Relaxed surfaces of MnAl3Ta2 (R-3m)

Miller indices refer to the conventional cell with roughly a = 5.1 Å, c = 12.4 Å. A slab's termination, or an adsorbate's site, needn't be the most stable one. Unless it was free, the lattice is the bulk crystal's, which may come from another functional.

A (10-11) slab (36 Al, 12 Mn and 24 Ta atoms), relaxed in r2SCAN with the first 24 atoms held:
72
Lattice="8.6779 0 0 0 10.1536 0 0 0 25.7819" pbc="T T F"
Al 3.663 1.269 11.596
Al 8.002 1.269 11.596
Mn 1.494 2.547 11.596
Al 3.663 3.808 11.596
Al 8.002 3.808 11.596
Mn 5.833 5.068 11.596
Al 3.663 6.346 11.596
Al 8.002 6.346 11.596
Mn 1.494 7.623 11.596
Al 3.663 8.884 11.596
Al 8.002 8.884 11.596
Mn 5.833 10.145 11.596
Ta 1.51 0.013 13.153
Ta 5.849 2.526 13.153
Ta 1.51 5.089 13.153
Ta 5.849 7.603 13.153
Al 0.072 2.54 13.67
Al 4.41 5.076 13.67
Al 0.072 7.616 13.67
Al 4.41 10.152 13.67
Ta 7.311 0.013 14.186
Ta 2.972 2.526 14.186
Ta 7.311 5.089 14.186
Ta 2.972 7.603 14.186
Al 2.205 1.226 7.421
Al 6.543 1.312 7.421
Al 2.175 3.812 7.393
Al 6.514 3.804 7.393
Al 2.205 6.303 7.421
Al 6.543 6.389 7.421
Al 2.175 8.888 7.393
Al 6.514 8.88 7.393
Mn 4.388 2.554 7.486
Mn 0.049 5.062 7.486
Mn 4.388 7.63 7.486
Mn 0.049 10.138 7.486
Ta 4.374 0.008 9.02
Ta 0.035 2.53 9.02
Ta 4.374 5.085 9.02
Ta 0.035 7.607 9.02
Al 2.901 2.542 9.512
Al 7.24 5.073 9.512
Al 2.901 7.619 9.512
Al 7.24 10.15 9.512
Ta 1.497 0.013 10.06
Ta 5.836 2.525 10.06
Ta 1.497 5.09 10.06
Ta 5.836 7.602 10.06
Al 0.851 1.252 15.756
Al 5.19 1.286 15.756
Mn 7.351 2.544 15.786
Al 0.852 3.822 15.753
Al 5.191 3.793 15.753
Mn 3.012 5.071 15.786
Al 0.851 6.329 15.756
Al 5.19 6.363 15.756
Mn 7.351 7.62 15.786
Al 0.852 8.899 15.753
Al 5.191 8.87 15.753
Mn 3.012 10.148 15.786
Ta 7.307 0.005 17.198
Ta 2.968 2.534 17.198
Ta 7.307 5.082 17.198
Ta 2.968 7.61 17.198
Ta 8.675 2.542 18.027
Ta 4.336 5.073 18.027
Ta 8.675 7.619 18.027
Ta 4.336 10.15 18.027
Al 1.493 0.003 18.096
Al 5.832 2.535 18.096
Al 1.493 5.08 18.096
Al 5.832 7.612 18.096

A (02-21) slab (60 Al, 20 Mn and 40 Ta atoms), relaxed in r2SCAN:
120
Lattice="10.1536 0 0 0 16.5892 0 0 0 25.7449" pbc="T T F"
Mn 2.559 0.873 7.446
Mn 7.636 0.873 7.446
Al 2.542 3.193 8.303
Al 7.619 3.193 8.303
Al 1.248 7.327 8.434
Al 3.837 7.317 8.443
Al 6.324 7.327 8.434
Al 8.914 7.317 8.443
Al 0.018 11.186 8.414
Al 5.095 11.186 8.414
Al 1.297 15.454 8.435
Al 3.795 15.458 8.433
Al 6.374 15.454 8.435
Al 8.872 15.458 8.433
Ta 0.01 4.684 8.551
Ta 5.087 4.684 8.551
Ta 2.536 12.843 8.57
Ta 7.613 12.843 8.57
Ta 0.008 1.55 8.924
Ta 5.085 1.55 8.924
Ta 2.542 9.906 9.084
Ta 7.618 9.906 9.084
Mn 2.528 5.36 9.545
Mn 7.605 5.36 9.545
Mn 5.072 13.569 9.512
Mn 10.148 13.569 9.512
Ta 2.537 0.795 10.437
Ta 7.614 0.795 10.437
Ta 0.008 9.105 10.446
Ta 5.085 9.105 10.446
Al 1.286 3.424 10.655
Al 3.795 3.442 10.654
Al 6.363 3.424 10.655
Al 8.872 3.442 10.654
Al 2.541 7.572 10.678
Al 7.618 7.572 10.678
Al 1.25 11.741 10.736
Al 3.83 11.74 10.738
Al 6.326 11.741 10.736
Al 8.906 11.74 10.738
Al 0.001 15.837 10.663
Al 5.077 15.837 10.663
Ta 0.013 6.074 10.974
Ta 5.09 6.074 10.974
Ta 2.532 14.357 10.988
Ta 7.609 14.357 10.988
Mn 5.063 1.545 11.752
Mn 10.14 1.545 11.752
Mn 2.545 9.855 11.799
Mn 7.622 9.855 11.799
Ta 2.538 5.321 12.589
Ta 7.615 5.321 12.589
Ta 5.075 13.625 12.639
Ta 10.152 13.625 12.639
Al 0.003 3.823 12.838
Al 5.08 3.823 12.838
Al 1.269 7.973 12.872
Al 3.808 7.973 12.872
Al 6.346 7.973 12.872
Al 8.884 7.973 12.872
Al 2.535 12.123 12.907
Al 7.612 12.123 12.907
Al 1.269 16.268 12.872
Al 3.808 16.268 12.872
Al 6.346 16.268 12.872
Al 8.884 16.268 12.872
Ta 2.54 2.321 13.106
Ta 7.617 2.321 13.106
Ta 0 10.625 13.156
Ta 5.077 10.625 13.156
Mn 5.07 6.091 13.946
Mn 10.147 6.091 13.946
Mn 2.552 14.401 13.992
Mn 7.629 14.401 13.992
Ta 0.006 1.59 14.757
Ta 5.083 1.59 14.757
Ta 2.525 9.873 14.771
Ta 7.602 9.873 14.771
Al 1.289 4.206 15.009
Al 3.786 4.206 15.007
Al 6.366 4.206 15.009
Al 8.862 4.206 15.007
Al 2.538 0.11 15.082
Al 7.615 0.11 15.082
Al 5.074 8.374 15.066
Al 10.15 8.374 15.066
Al 1.252 12.522 15.09
Al 3.82 12.504 15.091
Al 6.329 12.522 15.09
Al 8.897 12.504 15.091
Ta 2.53 6.842 15.299
Ta 7.607 6.842 15.299
Ta 0.001 15.151 15.308
Ta 5.078 15.151 15.308
Mn 2.544 2.377 16.233
Mn 7.62 2.377 16.233
Mn 0.01 10.587 16.199
Mn 5.087 10.587 16.199
Ta 5.074 6.041 16.661
Ta 10.15 6.041 16.661
Ta 2.53 14.396 16.821
Ta 7.607 14.396 16.821
Ta 0.002 3.103 17.175
Ta 5.079 3.103 17.175
Ta 2.528 11.263 17.193
Ta 7.605 11.263 17.193
Al 1.242 0.493 17.31
Al 3.82 0.488 17.312
Al 6.318 0.493 17.31
Al 8.897 0.488 17.312
Al 2.52 4.76 17.331
Al 7.597 4.76 17.331
Al 1.291 8.619 17.311
Al 3.778 8.629 17.302
Al 6.368 8.619 17.311
Al 8.855 8.629 17.302
Al 5.073 12.753 17.441
Al 10.15 12.753 17.441
Mn 5.056 15.073 18.299
Mn 10.133 15.073 18.299

A (11-20) slab (24 Al, 8 Mn and 16 Ta atoms, net moment 0.1 μB), relaxed in r2SCAN with the first 24 atoms held:
48
Lattice="5.0285 0 0 0.1189 7.1555 0 0 0 33.9462" pbc="T T F"
Al 3.801 1.789 12.527
Al 1.346 5.367 12.527
Mn 0 0 13.788
Al 2.514 0 13.795
Ta 1.299 2.684 13.809
Ta 3.849 4.472 13.809
Al 3.801 1.789 15.065
Al 1.346 5.367 15.065
Ta 1.275 0.894 16.322
Al 0.059 3.578 16.336
Mn 2.574 3.578 16.343
Ta 3.872 6.262 16.322
Al 3.801 1.789 17.604
Al 1.346 5.367 17.604
Mn 0 0 18.864
Al 2.514 0 18.872
Ta 1.299 2.684 18.885
Ta 3.849 4.472 18.885
Al 3.801 1.789 20.142
Al 1.346 5.367 20.142
Ta 1.275 0.894 21.399
Al 0.059 3.578 21.412
Mn 2.574 3.578 21.419
Ta 3.872 6.262 21.399
Al 3.874 2.179 7.485
Al 1.273 4.977 7.485
Al 2.514 0 8.442
Mn 0 0 8.543
Ta 1.306 2.666 8.887
Ta 3.842 4.489 8.887
Al 3.796 1.735 9.978
Al 1.351 5.421 9.978
Ta 1.288 0.897 11.232
Ta 3.86 6.259 11.232
Al 0.059 3.578 11.272
Mn 2.574 3.578 11.277
Al 3.822 1.808 22.706
Al 1.325 5.347 22.706
Al 2.514 0 23.873
Mn 0 0 23.952
Ta 1.293 2.665 23.975
Ta 3.854 4.491 23.975
Al 3.774 1.787 25.327
Al 1.374 5.369 25.327
Ta 1.235 0.904 26.159
Ta 3.913 6.252 26.159
Al 0.059 3.578 26.631
Mn 2.574 3.578 26.669

A (11-23) slab (60 Al, 20 Mn and 40 Ta atoms, net moment 0.9 μB), relaxed in r2SCAN:
120
Lattice="11.3305 0 0 -2.1261 14.941 0 0 0 25.6904" pbc="T T F"
Al 0.472 2.205 7.48
Al 8.464 5.959 7.478
Al 2.826 2.457 8.342
Al 10.217 0.57 8.369
Al 6.886 4.296 8.362
Al -0.536 6.209 8.397
Al 3.708 8.249 8.396
Al 7.395 9.887 8.393
Al 0.339 12.009 8.397
Al 3.959 13.559 8.388
Mn 4.414 0.414 8.46
Mn 1.23 4.336 8.49
Mn 9.207 8.098 8.463
Mn 5.671 11.628 8.453
Ta 7.467 1.377 8.598
Ta 4.143 5.227 8.587
Ta 0.837 8.991 8.563
Ta 8.791 12.632 8.574
Ta 9.661 3.491 8.879
Ta 6.362 7.162 8.948
Ta -0.543 14.768 8.937
Ta 2.922 10.921 9.034
Al 5.157 2.76 9.535
Al 6.392 13.935 9.537
Al 1.84 6.587 9.552
Al 9.812 10.296 9.568
Ta 0.558 2.113 10.443
Ta 8.566 5.85 10.451
Ta 5.215 9.595 10.468
Ta 1.839 13.333 10.476
Al 3.37 1.301 10.642
Mn 9.002 1.289 10.587
Mn 5.684 5.028 10.628
Al 0.046 5.053 10.645
Mn -1.041 12.527 10.623
Al 7.388 3.234 10.702
Al 4.048 6.997 10.719
Mn 2.33 8.784 10.662
Al 8.046 8.773 10.654
Al 0.677 10.737 10.741
Al 4.636 12.493 10.671
Al 8.601 14.448 10.715
Ta 6.245 0.431 10.914
Ta 2.918 4.197 10.917
Ta -0.438 7.934 10.937
Ta 7.517 11.661 10.914
Al 9.685 3.464 11.753
Al 6.35 7.189 11.788
Al 2.973 10.931 11.833
Al -0.419 14.685 11.778
Ta 5.128 2.795 12.534
Ta 6.403 13.988 12.531
Ta 1.792 6.53 12.567
Ta 9.768 10.25 12.561
Al 3.984 0.072 12.834
Al 7.984 1.933 12.821
Mn 2.307 1.95 12.836
Al 0.621 3.806 12.827
Mn 6.916 9.406 12.83
Mn 3.563 13.147 12.846
Al 9.223 13.146 12.837
Al 4.616 5.685 12.856
Mn 10.288 5.675 12.854
Al 8.615 7.549 12.856
Al 1.25 9.416 12.865
Al 5.253 11.283 12.854
Ta 10.789 1.101 13.122
Ta 7.456 4.826 13.126
Ta 4.091 8.555 13.154
Ta 0.724 12.311 13.155
Al 6.266 0.414 13.864
Al 2.883 4.169 13.901
Al -0.454 7.889 13.941
Al 7.535 11.613 13.893
Ta 9.661 3.406 14.762
Ta 6.339 7.163 14.767
Ta 2.981 10.91 14.783
Ta -0.395 14.649 14.76
Al 8.569 0.611 14.947
Al 1.189 2.583 15.019
Mn 6.885 2.561 15.022
Al 5.176 4.347 14.972
Al 1.856 8.11 14.989
Al 5.868 10.053 15.032
Al -1.493 11.854 14.96
Al 2.477 13.791 15.02
Mn 3.563 6.314 15.097
Al 9.18 6.307 15.055
Mn 0.222 10.067 15.093
Mn 8.182 13.779 15.052
Ta 4 1.752 15.221
Ta 0.67 5.504 15.241
Ta 8.669 9.246 15.238
Ta 5.291 12.962 15.211
Al 10.753 1.068 16.121
Al 7.388 4.759 16.144
Al 4.08 8.597 16.144
Al 0.723 12.361 16.159
Ta 6.35 0.392 16.663
Ta 2.862 4.191 16.735
Ta 7.651 11.541 16.726
Ta -0.419 7.861 16.819
Ta 8.396 2.351 17.123
Ta 5.08 6.141 17.084
Ta 1.763 9.962 17.101
Ta -1.677 13.672 17.104
Al 1.872 1.466 17.243
Mn 0.061 3.259 17.239
Mn 8.024 6.997 17.23
Mn 4.815 10.937 17.224
Mn 1.469 14.671 17.239
Al 5.529 3.082 17.302
Al 9.757 5.103 17.289
Al 2.34 7.069 17.328
Al 6.443 8.909 17.31
Al -0.986 10.789 17.317
Al 3.131 12.717 17.32
Al 6.789 14.275 17.283
Al 0.749 5.423 18.208
Al 8.782 9.136 18.221

A (10-14) slab (36 Al, 12 Mn and 24 Ta atoms), relaxed in r2SCAN with the first 24 atoms held:
72
Lattice="7.1565 0 0 0 10.1536 0 0 0 28.7296" pbc="T T F"
Mn 3.704 2.547 12.478
Al 0.125 5.076 12.478
Mn 3.704 7.623 12.478
Al 0.125 10.152 12.478
Ta 4.619 0.013 13.738
Al 1.935 1.269 13.735
Ta 6.409 2.526 13.732
Al 1.935 3.808 13.735
Ta 4.619 5.089 13.738
Al 1.935 6.346 13.735
Ta 6.409 7.603 13.732
Al 1.935 8.884 13.735
Al 3.745 2.54 14.992
Mn 0.167 5.068 14.992
Al 3.745 7.616 14.992
Mn 0.167 10.145 14.992
Ta 2.872 0.013 16.246
Al 5.555 1.269 16.249
Al 5.555 3.808 16.249
Ta 2.872 5.089 16.246
Al 5.555 6.346 16.249
Al 5.555 8.884 16.249
Ta 1.082 2.526 16.252
Ta 1.082 7.603 16.252
Mn 4.107 2.579 7.337
Mn 4.107 7.655 7.337
Al 6.691 5.068 7.478
Al 6.691 10.144 7.478
Al 1.844 1.256 8.526
Al 1.84 3.812 8.531
Al 1.844 6.333 8.526
Al 1.84 8.889 8.531
Ta 6.396 2.525 8.835
Ta 6.396 7.602 8.835
Ta 4.469 5.073 8.867
Ta 4.469 10.15 8.867
Al 3.636 2.535 9.933
Mn 0.126 5.062 9.947
Al 3.636 7.612 9.933
Mn 0.126 10.139 9.947
Ta 2.781 0.019 11.179
Al 5.464 1.268 11.232
Ta 1.004 2.533 11.176
Al 5.466 3.806 11.226
Ta 2.781 5.096 11.179
Al 5.464 6.345 11.232
Ta 1.004 7.609 11.176
Al 5.466 8.882 11.226
Al 0.178 0.005 17.547
Mn 3.828 2.552 17.513
Al 0.178 5.082 17.547
Mn 3.828 7.628 17.513
Al 2.05 1.279 18.696
Al 2.037 3.805 18.702
Al 2.05 6.356 18.696
Al 2.037 8.882 18.702
Ta 4.664 0.01 18.815
Ta 6.514 2.539 18.778
Ta 4.664 5.086 18.815
Ta 6.514 7.615 18.778
Mn 0.353 0.011 20.15
Al 3.819 2.54 20.134
Mn 0.353 5.088 20.15
Al 3.819 7.617 20.134
Ta 2.884 0.003 21.032
Ta 1.087 2.533 21.001
Ta 2.884 5.08 21.032
Ta 1.087 7.61 21.001
Al 5.713 1.247 21.359
Al 5.719 3.83 21.352
Al 5.713 6.324 21.359
Al 5.719 8.907 21.352

A (21-31) slab (84 Al, 28 Mn and 56 Ta atoms), relaxed in r2SCAN with the first 56 atoms held:
168
Lattice="11.3305 0 0 4.7411 19.5407 0 0 0 25.837" pbc="T T F"
Ta 10.796 3.955 11.369
Ta 12.004 8.848 11.377
Ta 13.167 13.725 11.369
Ta 14.375 18.618 11.377
Al 4 2.927 11.578
Al 5.185 7.812 11.578
Al 6.37 12.697 11.578
Al 7.556 17.582 11.578
Ta 8.534 1.899 11.787
Ta 9.697 6.776 11.778
Ta 10.904 11.669 11.787
Ta 12.067 16.547 11.778
Mn 5.689 1.254 12.406
Al 11.348 1.252 12.403
Al 6.275 3.694 12.403
Mn 6.86 6.134 12.4
Al 12.531 6.136 12.403
Al 7.46 8.579 12.403
Mn 8.06 11.024 12.406
Al 13.719 11.022 12.403
Al 8.645 13.464 12.403
Mn 9.23 15.904 12.4
Al 14.902 15.907 12.403
Al 9.83 18.349 12.403
Ta 2.853 0.612 13.028
Ta 4.015 5.489 13.019
Ta 5.223 10.382 13.028
Ta 6.386 15.259 13.019
Al 8.549 4.461 13.228
Al 9.735 9.346 13.228
Al 10.92 14.231 13.228
Al 12.105 19.117 13.228
Ta 1.753 3.433 13.437
Ta 2.915 8.311 13.429
Ta 4.123 13.203 13.437
Ta 5.286 18.081 13.429
Al 9.639 0.343 14.053
Al 4.567 2.786 14.053
Mn 10.239 2.788 14.056
Al 10.824 5.228 14.053
Al 5.75 7.67 14.053
Mn 11.409 7.668 14.05
Al 12.009 10.113 14.053
Al 6.938 12.556 14.053
Mn 12.609 12.558 14.056
Al 13.195 14.998 14.053
Al 8.121 17.441 14.053
Mn 13.78 17.439 14.05
Ta 7.402 2.146 14.678
Ta 8.565 7.023 14.669
Ta 9.773 11.916 14.678
Ta 10.935 16.794 14.669
Al 0.583 1.11 14.878
Al 1.768 5.995 14.878
Al 2.953 10.88 14.878
Al 4.139 15.766 14.878
Mn 4.382 1.522 7.322
Mn 5.542 6.407 7.317
Mn 6.752 11.292 7.322
Mn 7.913 16.178 7.317
Al 10.634 1.484 7.387
Al 5.045 3.985 7.374
Al 11.819 6.355 7.39
Al 6.215 8.87 7.367
Al 13.004 11.255 7.387
Al 7.416 13.755 7.374
Al 14.189 16.125 7.39
Al 8.586 18.64 7.367
Ta 1.731 0.827 8.346
Al 7.273 4.777 8.269
Al 8.455 9.617 8.257
Ta 4.101 10.597 8.346
Al 9.643 14.547 8.269
Al 10.826 19.388 8.257
Ta 2.912 5.715 8.367
Ta 5.283 15.485 8.367
Ta 11.957 3.663 8.67
Ta 13.157 8.555 8.671
Ta 14.328 13.433 8.67
Ta 15.528 18.325 8.671
Al 8.502 0.656 8.895
Al 9.691 5.538 8.912
Al 10.873 10.427 8.895
Al 12.062 15.308 8.912
Al 3.377 3.045 9.04
Mn 9.141 3.063 9.016
Al 4.567 7.94 9.048
Mn 10.358 7.969 9.011
Al 5.748 12.815 9.04
Mn 11.511 12.833 9.016
Al 6.938 17.71 9.048
Mn 12.728 17.739 9.011
Ta 6.229 2.429 9.699
Ta 7.411 7.311 9.707
Ta 8.599 12.199 9.699
Ta 9.782 17.081 9.707
Al 10.75 1.367 9.948
Al 13.121 11.137 9.948
Al 11.926 6.256 9.958
Al 14.296 16.026 9.958
Ta 3.947 0.36 10.188
Ta 5.134 5.236 10.191
Ta 6.318 10.131 10.188
Ta 7.504 15.006 10.191
Al 8 4.611 10.707
Al 9.186 9.496 10.705
Al 10.37 14.382 10.707
Al 11.557 19.267 10.705
Al 1.719 2.176 10.801
Mn 2.329 4.607 10.781
Al 2.905 7.058 10.808
Mn 3.523 9.49 10.802
Al 4.089 11.946 10.801
Mn 4.699 14.378 10.781
Al 5.275 16.829 10.808
Mn 5.893 19.261 10.802
Ta 5.08 0.085 15.091
Ta 6.273 4.975 15.093
Ta 7.451 9.856 15.091
Ta 8.644 14.745 15.093
Al 2.845 1.84 15.633
Al 4.03 6.728 15.627
Al 5.216 11.611 15.633
Al 6.4 16.499 15.627
Mn 3.437 4.294 15.727
Al 9.084 4.338 15.728
Mn 4.608 9.176 15.717
Al 10.257 9.225 15.736
Mn 5.807 14.065 15.727
Al 11.454 14.108 15.728
Mn 6.979 18.946 15.717
Al 12.628 18.996 15.736
Ta 11.966 3.698 16.239
Ta 13.139 8.577 16.234
Ta 14.336 13.469 16.239
Ta 15.51 18.348 16.234
Ta 9.641 1.651 16.6
Al 5.185 2.599 16.607
Ta 10.831 6.527 16.592
Al 6.369 7.495 16.608
Ta 12.011 11.421 16.6
Al 7.556 12.369 16.607
Ta 13.202 16.297 16.592
Al 8.74 17.265 16.608
Al 1.033 1.068 17.527
Al 7.474 3.431 17.534
Mn 8.073 5.865 17.536
Al 2.215 5.958 17.525
Al 3.403 10.838 17.527
Al 9.844 13.202 17.534
Mn 10.444 15.635 17.536
Al 4.586 15.729 17.525
Mn 6.871 0.962 17.578
Ta 5.037 5.195 17.641
Al 8.645 8.315 17.568
Mn 9.241 10.732 17.578
Ta 7.407 14.965 17.641
Al 11.016 18.085 17.568
Ta 3.863 0.312 17.651
Ta 6.233 10.083 17.651
Ta 2.854 3.266 17.943
Ta 4.051 8.14 17.941
Ta 5.225 13.037 17.943
Ta 6.422 17.91 17.941
Al 10.078 4.198 18.089
Al 11.26 9.068 18.09
Al 12.449 13.968 18.089
Al 13.63 18.838 18.09

A (12-32) slab (48 Al, 16 Mn and 32 Ta atoms), relaxed in r2SCAN:
96
Lattice="8.6779 0 0 -2.988 13.1097 0 0 0 27.7455" pbc="T T F"
Al 6.455 8.742 7.387
Al 2.095 8.415 7.451
Ta 4.451 6.982 8.132
Mn 4.318 9.808 8.147
Ta 1.696 0.345 8.216
Al 4.547 0.373 8.206
Mn 1.575 3.185 8.202
Al -1.288 6.629 8.167
Al 2.083 10.834 8.795
Al 3.731 4.255 8.851
Ta 1.545 6.197 8.903
Al -2.171 10.839 8.863
Ta 4.324 12.748 8.909
Al -0.664 4.243 8.964
Ta 0.035 8.826 9.491
Ta 5.918 2.281 9.666
Mn -0.017 11.853 9.749
Al 0.013 1.929 9.755
Mn 5.841 5.223 9.761
Al 2.898 8.57 9.877
Ta 2.972 1.639 10.27
Ta 5.816 8.178 10.28
Al -0.696 6.209 10.643
Al 2.149 12.741 10.646
Al 3.69 6.205 10.683
Al -2.186 12.759 10.714
Ta 1.516 4.28 11.08
Ta 4.339 10.843 11.059
Al 4.421 3.918 11.42
Al -1.4 10.466 11.389
Mn 7.327 0.667 11.499
Mn 1.505 7.189 11.483
Ta 7.306 3.6 11.876
Ta 1.473 10.154 11.862
Al 0.809 1.66 12.249
Al 5.148 1.619 12.296
Al -0.67 8.186 12.254
Al 3.659 8.183 12.274
Ta 5.851 6.215 12.681
Ta 0.012 12.762 12.665
Mn 2.984 2.626 13.068
Al 0.06 5.894 13.072
Mn 5.833 9.181 13.052
Al 2.915 12.448 13.081
Ta 5.828 12.114 13.449
Ta 2.98 5.549 13.466
Al 0.817 3.601 13.877
Al 5.156 3.602 13.887
Al -0.674 10.156 13.859
Al 3.665 10.156 13.869
Ta 7.332 1.644 14.297
Ta 1.502 8.208 14.28
Al 1.567 1.309 14.665
Mn 7.327 4.577 14.694
Al 4.422 7.864 14.674
Mn 1.498 11.132 14.678
Ta 4.47 0.995 15.081
Ta -1.369 7.542 15.065
Al 0.823 5.575 15.471
Al 5.152 5.572 15.492
Al -0.666 12.139 15.45
Al 3.673 12.097 15.497
Ta 3.009 3.603 15.884
Ta 5.854 10.158 15.87
Mn -2.845 13.091 16.247
Mn 2.977 6.569 16.263
Al 0.062 9.84 16.326
Al 5.882 3.292 16.356
Ta 0.143 2.914 16.687
Ta 2.966 9.478 16.666
Al 6.668 0.999 17.032
Al 2.333 1.016 17.099
Al 5.178 7.549 17.102
Al 0.792 7.553 17.062
Ta 7.344 5.58 17.466
Ta 1.51 12.119 17.476
Al 1.584 5.187 17.869
Mn 4.498 1.905 17.997
Mn -1.359 8.535 17.985
Al 4.469 11.828 17.991
Ta -1.436 11.477 18.08
Ta 4.447 4.932 18.255
Ta 0.158 1.01 18.837
Ta 2.937 7.56 18.843
Al 5.146 9.515 18.782
Al 6.653 2.918 18.883
Al 0.751 9.502 18.895
Al 2.398 2.923 18.951
Al 2.924 0.275 19.54
Ta 5.775 0.303 19.531
Mn 2.907 10.573 19.545
Mn 0.164 3.95 19.599
Ta 0.031 6.776 19.614
Al 5.77 7.129 19.578
Al 2.387 5.343 20.295
Al 6.705 5.016 20.359

A (10-11) slab (72 Al, 24 Mn and 48 Ta atoms, net moment 0.2 μB), relaxed in r2SCAN:
144
Lattice="8.6779 0 0 0 20.3071 0 0 0 27.339" pbc="T T F"
Mn 4.304 2.319 7.377
Al 2.136 3.712 7.371
Al 6.417 3.736 7.408
Mn 0.011 5.015 7.412
Al 2.152 6.33 7.395
Al 6.521 6.421 7.405
Mn 4.373 7.713 7.377
Al 6.539 8.98 7.402
Al 6.509 1.216 7.49
Al 2.219 9.087 7.488
Mn 0.111 10.458 7.517
Al 2.085 0.929 7.665
Ta 0.012 2.516 9.019
Ta 4.336 5.05 8.954
Ta 0.03 7.647 8.972
Ta 4.447 0.048 9.145
Ta 4.391 10.095 9.118
Ta 0.138 12.732 9.347
Al 2.995 12.778 9.254
Al 7.335 15.239 9.3
Al 3.035 17.722 9.274
Al 7.172 10.344 9.439
Ta 4.51 15.236 9.353
Ta 0.19 17.707 9.359
Al 7.348 20.107 9.361
Al 2.905 2.52 9.492
Al 7.209 5.072 9.46
Al 2.897 7.618 9.462
Ta 1.471 5.069 10.011
Ta 5.808 7.65 10.021
Ta 1.497 10.215 10.027
Ta 5.824 2.486 10.061
Ta 1.52 20.284 10.135
Ta 5.848 12.769 10.178
Ta 1.541 15.271 10.181
Ta 5.888 17.724 10.175
Al 8 1.252 11.514
Al 3.655 3.811 11.547
Al 7.987 3.8 11.541
Al 3.649 6.344 11.535
Al 7.985 6.358 11.524
Al 7.996 8.904 11.496
Al 3.646 11.44 11.535
Al 3.665 1.267 11.611
Mn 1.49 2.539 11.584
Mn 5.822 5.076 11.564
Mn 1.475 7.626 11.553
Al 3.634 8.892 11.579
Mn 5.819 10.14 11.588
Mn 1.475 12.705 11.569
Al 3.64 13.952 11.631
Al 7.977 13.991 11.647
Mn 5.827 15.235 11.616
Al 3.659 16.524 11.636
Mn 1.502 17.76 11.603
Al 3.663 19.028 11.568
Mn 5.844 20.297 11.573
Al 7.973 11.425 11.655
Al 7.989 16.481 11.651
Al 8.003 19.038 11.659
Ta 5.844 2.532 13.132
Ta 1.492 5.087 13.102
Ta 5.83 7.607 13.11
Ta 1.521 0.006 13.175
Ta 1.5 10.168 13.157
Ta 5.844 12.693 13.185
Ta 1.518 15.24 13.208
Ta 5.856 17.758 13.206
Al 0.035 2.537 13.635
Al 4.386 5.08 13.632
Al 0.031 7.623 13.616
Al 4.437 -0.001 13.678
Al 4.384 10.153 13.661
Al 0.108 12.691 13.704
Al 4.435 15.234 13.707
Al 0.112 17.776 13.723
Ta 7.303 5.086 14.131
Ta 2.965 7.604 14.133
Ta 7.321 0.014 14.182
Ta 2.977 2.54 14.154
Ta 7.3 10.16 14.164
Ta 2.977 12.686 14.207
Ta 7.329 15.241 14.237
Ta 2.991 17.76 14.229
Al 0.848 1.271 15.684
Al 0.844 3.838 15.692
Al 5.181 3.799 15.708
Mn 2.994 5.081 15.723
Al 0.832 6.327 15.688
Al 5.162 6.37 15.703
Mn 7.319 7.607 15.736
Al 0.818 8.884 15.68
Al 5.156 11.421 15.728
Al 5.175 1.286 15.804
Mn 7.346 2.552 15.77
Al 5.158 8.874 15.771
Mn 2.977 10.143 15.766
Al 0.821 11.406 15.825
Mn 7.33 12.692 15.755
Al 0.834 13.954 15.798
Al 5.165 13.965 15.793
Mn 2.999 15.229 15.775
Al 0.836 16.511 15.815
Al 5.172 16.498 15.804
Mn 7.346 17.78 15.786
Al 5.187 19.045 15.76
Al 0.825 19.058 15.843
Mn 3.002 20.293 15.751
Ta 2.973 2.616 17.161
Ta 7.28 5.117 17.158
Ta 2.933 7.57 17.164
Ta 7.301 10.13 17.204
Ta 7.324 0.061 17.312
Ta 2.996 12.639 17.278
Ta 7.35 15.223 17.328
Ta 3.013 17.804 17.318
Al 5.916 12.674 17.847
Al 1.649 0.191 17.9
Al 1.612 15.225 17.88
Al 5.924 17.771 17.877
Ta 0.005 2.578 17.992
Al 1.486 5.085 18.039
Ta 4.311 5.083 17.986
Ta 8.63 7.553 17.98
Al 1.473 9.953 17.979
Al 5.826 2.625 18.085
Al 5.786 7.569 18.065
Ta 4.374 10.202 18.194
Ta 4.43 20.248 18.221
Ta 0.131 12.67 18.32
Ta 4.485 15.204 18.385
Ta 0.113 17.8 18.367
Al 6.736 11.082 19.674
Mn 0.032 0.305 19.822
Al 2.312 11.369 19.849
Al 2.403 13.89 19.931
Mn 0.132 15.168 19.927
Al 6.669 16.484 19.944
Al 2.3 16.575 19.934
Al 2.282 19.134 19.937
Al 6.602 19.241 19.851
Mn 4.517 12.472 19.962
Al 6.685 13.865 19.968
Mn 4.448 17.866 19.962
